Relaxed structures: GaAs0.875Sb0.125/Al0.0625Ga0.9375As on GaAs(001)

Each layer is strained to the substrate's lattice, and an alloy is one quasirandom cell.

A superlattice of the two layers (Al2As45Ga46Sb3), relaxed in r2SCAN:
96
Lattice="7.9917 0 0 0 7.9917 0 0 0 34.2368" pbc="T T T"
Ga 0.089 3.998 0.681
Ga 3.903 4 0.675
Ga 0.004 7.99 0.77
Ga 3.992 7.987 0.762
As 2 4.001 2.184
Sb 5.988 4.005 2.179
As 2.002 7.988 2.19
As 5.99 7.99 2.193
Ga 2.008 1.996 3.603
Ga 1.999 5.997 3.622
Ga 5.983 1.919 3.68
Ga 5.993 6.082 3.701
As 0.016 1.985 5.029
As 3.98 1.984 5.075
As 0.017 6.009 5.076
As 3.98 6.009 5.083
Ga 0.014 0.027 6.47
Ga 3.983 0.002 6.508
Ga 0.001 3.972 6.452
Ga 3.998 3.995 6.489
As 1.98 0.023 7.893
As 6.014 0.019 7.895
As 1.981 3.976 7.894
As 6.014 3.976 7.895
Ga 1.994 1.984 9.341
Ga 1.92 6.009 9.255
Ga 6.086 5.992 9.279
Ga 5.998 1.997 9.359
As 0.014 1.983 10.774
As 3.981 1.971 10.777
As 0.022 6.013 10.767
Sb 3.988 6.003 10.781
Ga 0.004 0.005 12.236
Ga 3.896 3.892 12.244
Ga 0.076 3.996 12.154
Ga 3.997 0.083 12.326
As 1.978 0.019 13.703
As 6.017 0.027 13.711
As 1.965 3.976 13.7
Sb 6.005 3.982 13.706
Ga 1.971 1.995 15.147
Ga 1.997 5.996 15.108
Ga 6.023 1.917 15.236
Ga 5.993 6.087 15.192
As 0.025 1.976 16.628
As 3.976 1.979 16.575
As 0.021 6.014 16.574
As 3.975 6.015 16.569
Ga 3.966 0 18.013
Ga 0.001 4.007 17.988
Ga 3.995 3.997 17.971
Al 0.022 7.977 18.028
As 2.003 4.001 19.403
As 5.989 4 19.397
As 1.998 7.987 19.45
As 5.988 7.986 19.402
Ga 2 2.008 20.831
Ga 5.99 1.998 20.815
Ga 2.004 5.983 20.84
Ga 5.987 5.992 20.823
As 3.999 2.002 22.239
As 7.987 2.001 22.235
As 3.999 5.989 22.248
As 7.988 5.99 22.238
Ga 7.991 0 23.648
Ga 3.996 0.001 23.653
Ga 3.998 3.993 23.657
Ga 7.989 3.995 23.653
As 1.997 0 25.066
As 5.995 0 25.066
As 1.997 3.994 25.065
As 5.994 3.994 25.065
Ga 1.997 1.999 26.48
Ga 5.994 2.001 26.476
Ga 1.998 5.991 26.479
Ga 5.993 5.989 26.475
As 3.999 2.002 27.891
As 7.988 1.999 27.894
As 3.999 5.99 27.892
As 7.988 5.991 27.891
Ga 4.005 0.001 29.298
Ga 0 3.996 29.311
Ga 3.996 3.995 29.314
Al 7.978 7.991 29.296
As 1.994 0.001 30.678
As 5.994 0 30.729
As 1.997 3.996 30.729
As 5.995 3.996 30.734
Ga 1.998 1.971 32.113
Ga 2 6.022 32.111
Ga 5.993 1.998 32.152
Ga 5.993 5.995 32.151
As 0.02 1.977 33.549
As 3.976 1.978 33.547
As 0.021 6.016 33.545
As 3.976 6.015 33.541
